Relaxed surfaces of Rh3Te2 (Cmcm)

Miller indices refer to the conventional cell with roughly a = 3.7 Å, b = 12.5 Å, c = 7.8 Å. A slab's termination, or an adsorbate's site, needn't be the most stable one. Unless it was free, the lattice is the bulk crystal's, which may come from another functional.

A (110) slab (18 Rh and 12 Te atoms), relaxed in r2SCAN:
30
Lattice="6.5359 0 0 0 7.755 0 0 0 25.0159" pbc="T T F"
Te 6.256 3.994 7.345
Te 3.046 1.868 7.918
Rh 4.046 4.26 8.712
Rh 4.096 7.313 8.735
Rh 5.547 1.954 8.893
Rh 6.306 5.802 9.241
Rh 1.35 0.549 9.528
Rh 1.315 3.388 9.46
Te 2.296 5.859 9.708
Te 5.56 0.074 10.76
Te 5.528 3.792 10.777
Te 1.978 1.922 11.637
Rh 3.058 4.357 11.795
Rh 3.031 7.235 11.897
Rh 4.517 1.926 12.447
Rh 5.393 5.803 12.569
Rh 0.344 3.357 13.119
Rh 0.317 0.48 13.221
Te 1.396 5.799 13.379
Te 4.383 7.67 14.239
Te 4.351 3.951 14.256
Te 1.079 1.981 15.308
Rh 2.024 4.427 15.488
Rh 2.059 7.266 15.556
Rh 3.604 1.924 15.774
Rh 4.364 5.831 16.123
Rh 5.865 0.383 16.304
Rh 5.815 3.435 16.281
Te 0.329 5.746 17.098
Te 3.655 0.116 17.671

A (110) slab (18 Rh and 12 Te atoms), relaxed in r2SCAN with the first 10 atoms held:
30
Lattice="6.5359 0 0 0 7.755 0 0 0 24.1139" pbc="T T F"
Te 1.993 1.939 10.729
Rh 3.022 4.345 11.034
Rh 3.022 7.288 11.034
Rh 4.519 1.939 11.477
Rh 5.392 5.816 11.735
Rh 0.352 0.467 12.178
Rh 0.352 3.41 12.178
Te 1.382 5.816 12.483
Te 4.428 0 13.385
Te 4.428 3.877 13.385
Te 3.109 1.939 7.116
Rh 4.076 4.361 7.82
Rh 4.076 7.271 7.82
Rh 5.547 1.939 8.114
Rh 6.285 5.816 8.334
Rh 1.333 0.55 8.624
Rh 1.333 3.327 8.624
Te 2.264 5.816 8.824
Te 5.529 0.026 9.823
Te 5.529 3.851 9.823
Te 0.99 1.939 14.345
Rh 2.036 4.358 14.667
Rh 2.036 7.274 14.667
Rh 3.486 1.939 15.046
Rh 4.392 5.816 15.318
Rh 5.87 0.378 15.52
Rh 5.87 3.499 15.52
Te 0.4 5.816 16.251
Te 3.606 0.039 16.816
Te 3.606 3.839 16.816

A (100) slab (36 Rh and 24 Te atoms), relaxed in r2SCAN with the first 30 atoms held:
60
Lattice="7.755 0 0 0 12.5339 0 0 0 25.4741" pbc="T T F"
Te 0 0 10.881
Te 3.877 0 10.881
Te 5.816 3.177 10.881
Rh 0.467 4.251 10.881
Rh 3.41 4.251 10.881
Rh 5.816 5.812 10.881
Rh 1.939 6.722 10.881
Rh 4.345 8.283 10.881
Rh 7.288 8.283 10.881
Te 1.939 9.357 10.881
Rh 1.939 0.455 12.737
Rh 4.345 2.016 12.737
Rh 7.288 2.016 12.737
Te 1.939 3.09 12.737
Te 0 6.267 12.737
Te 3.877 6.267 12.737
Te 5.816 9.444 12.737
Rh 0.467 10.518 12.737
Rh 3.41 10.518 12.737
Rh 5.816 12.079 12.737
Te 0 0 14.593
Te 3.877 0 14.593
Te 5.816 3.177 14.593
Rh 0.467 4.251 14.593
Rh 3.41 4.251 14.593
Rh 5.816 5.812 14.593
Rh 1.939 6.722 14.593
Rh 4.345 8.283 14.593
Rh 7.288 8.283 14.593
Te 1.939 9.357 14.593
Te 5.816 3.227 7.114
Te 1.939 9.307 7.114
Rh 5.816 5.865 7.44
Rh 1.939 6.669 7.44
Rh 0.484 4.353 7.491
Rh 3.393 4.353 7.491
Rh 4.362 8.181 7.491
Rh 7.27 8.181 7.491
Te 1.939 2.925 8.98
Te 5.816 9.609 8.98
Rh 4.423 1.943 9.075
Rh 7.21 1.943 9.075
Te 0 6.267 9.058
Te 3.877 6.267 9.058
Rh 0.545 10.591 9.075
Rh 3.332 10.591 9.075
Rh 1.939 0.381 9.185
Rh 5.816 12.153 9.185
Rh 4.279 1.922 16.259
Rh 7.354 1.922 16.259
Te 0 6.267 16.271
Te 3.877 6.267 16.271
Rh 0.401 10.612 16.259
Rh 3.476 10.612 16.259
Rh 1.939 0.481 16.427
Rh 5.816 12.053 16.427
Te 1.939 3.151 16.595
Te 5.816 9.382 16.595
Te 0 0 18.084
Te 3.877 0 18.084

A (130) slab (24 Rh and 16 Te atoms), relaxed in r2SCAN:
40
Lattice="7.755 0 0 0 8.3826 0 0 0 24.834" pbc="T T F"
Te 1.939 0.23 7.412
Te 0.09 4.945 8.117
Te 3.787 4.945 8.117
Rh 0.477 2.243 8.323
Rh 3.401 2.243 8.323
Rh 4.197 7.669 8.48
Rh 7.435 7.669 8.48
Te 5.816 1.217 8.794
Rh 5.816 3.762 9.076
Rh 1.939 6.362 9.304
Rh 5.816 6.164 10.322
Te 1.939 2.551 10.387
Rh 0.426 4.614 10.916
Rh 3.451 4.614 10.916
Te 0.173 7.436 11.034
Te 3.704 7.436 11.034
Rh 4.376 1.69 11.084
Rh 7.257 1.69 11.084
Te 5.816 3.895 11.753
Rh 1.939 0.734 12.289
Rh 5.816 8.137 12.545
Te 1.939 4.976 13.081
Rh 0.498 7.181 13.75
Rh 3.379 7.181 13.75
Te 4.051 1.435 13.8
Te 7.582 1.435 13.8
Rh 4.304 4.258 13.918
Rh 7.329 4.258 13.918
Te 5.816 6.32 14.447
Rh 1.939 2.707 14.512
Rh 5.816 2.509 15.53
Rh 1.939 5.109 15.758
Te 1.939 7.654 16.04
Rh 0.32 1.202 16.354
Rh 3.558 1.202 16.354
Rh 4.354 6.628 16.511
Rh 7.278 6.628 16.511
Te 3.968 3.927 16.717
Te 7.664 3.927 16.717
Te 5.816 0.259 17.422

A (111) slab (48 Rh and 32 Te atoms), relaxed in r2SCAN:
80
Lattice="8.5973 0 0 -1.6022 12.9733 0 0 0 27.2775" pbc="T T F"
Te 8.251 0.263 7.268
Rh 3.067 4.69 7.853
Te 3.499 0.974 8.131
Rh 5.917 0.012 8.345
Rh 7.335 2.384 8.488
Rh 2.089 11.479 8.521
Te 5.34 3.944 8.645
Rh 5.018 6.506 8.637
Te 2.536 7.032 8.606
Rh 6.367 8.836 8.618
Te 4.35 10.345 8.594
Te 0.924 3.694 8.674
Te 0.008 10.064 8.674
Rh 1.023 1.053 9.417
Rh 6.557 11.635 9.449
Rh 7.495 5.095 9.595
Rh 0.142 7.613 9.61
Rh 3.132 2.89 10.003
Rh 2.307 9.25 10.198
Te 7.008 0.811 10.53
Te 6.356 7.269 10.601
Rh 1.53 5.422 10.662
Rh 0.534 11.759 10.693
Rh 4.395 0.462 10.784
Rh 4.984 9.663 11.101
Rh 5.786 3.111 11.256
Rh 3.703 7.154 11.291
Te 2.039 1.269 11.896
Te 2.835 11.071 11.949
Te 7.985 4.472 12.032
Te 3.671 4.575 11.952
Te 1.111 7.78 12.076
Te 7.087 10.974 12.058
Rh 8.049 1.947 12.653
Rh 4.923 12.403 12.749
Rh 5.816 5.851 12.752
Rh 7.136 8.468 12.799
Rh 1.573 3.75 13.296
Rh 0.733 10.22 13.352
Te 4.526 8.19 13.615
Te 5.459 1.752 13.663
Rh -0.948 12.696 13.926
Rh -0.185 6.192 13.982
Rh 2.849 1.474 14.478
Rh 4.169 4.091 14.526
Rh 3.459 10.513 14.529
Rh 1.936 7.995 14.625
Te 0.276 2.162 15.201
Te 2 5.47 15.246
Te 1.296 11.941 15.219
Te 6.314 5.367 15.325
Te 5.548 11.845 15.329
Te -0.652 8.674 15.382
Rh 6.282 2.788 15.987
Rh 4.198 6.832 16.021
Rh 5.001 0.279 16.177
Rh 5.59 9.48 16.494
Rh -0.143 4.52 16.616
Rh -0.749 11.157 16.584
Te 3.629 2.673 16.676
Te 2.977 9.131 16.748
Rh 7.678 0.692 17.079
Rh 6.853 7.052 17.274
Rh 1.246 2.329 17.667
Rh 2.49 4.848 17.683
Rh 1.825 11.28 17.829
Rh 0.365 8.889 17.86
Rh 4.967 3.436 18.641
Te 4.645 5.998 18.633
Te 0.463 6.248 18.603
Te -0.223 12.852 18.603
Rh 3.618 1.107 18.66
Te 7.449 2.911 18.671
Te 4.032 12.57 18.683
Rh 2.65 7.559 18.79
Rh 6.294 11.437 18.756
Rh 4.068 9.93 18.932
Te 6.486 8.969 19.146
Rh 6.918 5.252 19.424
Te 1.734 9.679 20.01

A (130) slab (48 Rh and 32 Te atoms), relaxed in r2SCAN:
80
Lattice="7.755 0 0 0 16.7651 0 0 0 26.0437" pbc="T T F"
Te 1.939 8.428 7.985
Te 1.939 0.215 8.129
Te 4.05 13.697 8.123
Te 7.583 13.697 8.123
Te 0.056 4.857 8.92
Te 3.821 4.857 8.92
Rh 0.513 10.443 8.861
Rh 3.365 10.443 8.861
Rh 0.487 2.219 9.009
Rh 3.39 2.219 9.009
Rh 4.307 7.607 9.023
Rh 7.326 7.607 9.023
Te 5.816 9.659 9.25
Rh 5.816 12.196 9.18
Rh 1.939 12.803 9.17
Rh 4.232 16.104 9.176
Rh 7.4 16.104 9.176
Te 5.816 1.407 9.332
Rh 1.939 6.44 9.868
Rh 1.939 15.114 10.282
Rh 5.816 5.682 10.382
Rh 5.816 14.374 10.641
Te 1.939 10.872 10.934
Te 1.939 2.539 11.08
Rh 0.43 4.622 11.591
Rh 3.447 4.622 11.591
Te 3.943 7.336 11.57
Te 7.69 7.336 11.57
Rh 4.361 10.065 11.632
Rh 7.272 10.065 11.632
Rh 0.502 13.05 11.601
Rh 3.375 13.05 11.601
Rh 4.399 1.604 11.689
Rh 7.234 1.604 11.689
Te 3.949 15.74 11.788
Te 7.683 15.74 11.788
Te 5.816 12.235 12.214
Te 5.816 3.776 12.297
Rh 1.939 8.774 12.503
Rh 1.939 0.541 12.733
Rh 5.816 8.33 13.31
Rh 5.816 0.097 13.541
Te 1.939 5.095 13.746
Te 1.939 13.401 13.83
Te 0.072 9.896 14.256
Te 3.806 9.896 14.256
Rh 0.521 7.267 14.354
Rh 3.356 7.267 14.354
Rh 4.38 12.587 14.443
Rh 7.253 12.587 14.443
Rh 0.483 15.571 14.411
Rh 3.394 15.571 14.411
Te 0.065 1.535 14.474
Te 3.812 1.535 14.474
Rh 4.308 4.249 14.452
Rh 7.325 4.249 14.452
Te 5.816 6.332 14.963
Te 5.816 14.764 15.11
Rh 1.939 11.262 15.402
Rh 1.939 3.189 15.662
Rh 5.816 10.522 15.761
Rh 5.816 2.432 16.176
Te 1.939 7.464 16.711
Te 1.939 15.977 16.794
Rh 0.355 9.532 16.867
Rh 3.523 9.532 16.867
Rh 5.816 12.834 16.874
Rh 1.939 13.44 16.864
Rh 0.429 1.264 17.02
Rh 3.448 1.264 17.02
Rh 4.365 6.652 17.035
Rh 7.268 6.652 17.035
Te 3.934 4.015 17.124
Te 7.699 4.015 17.124
Rh 4.39 15.193 17.183
Rh 7.242 15.193 17.183
Te 5.816 8.656 17.914
Te 0.172 11.94 17.921
Te 3.705 11.94 17.921
Te 5.816 0.444 18.058
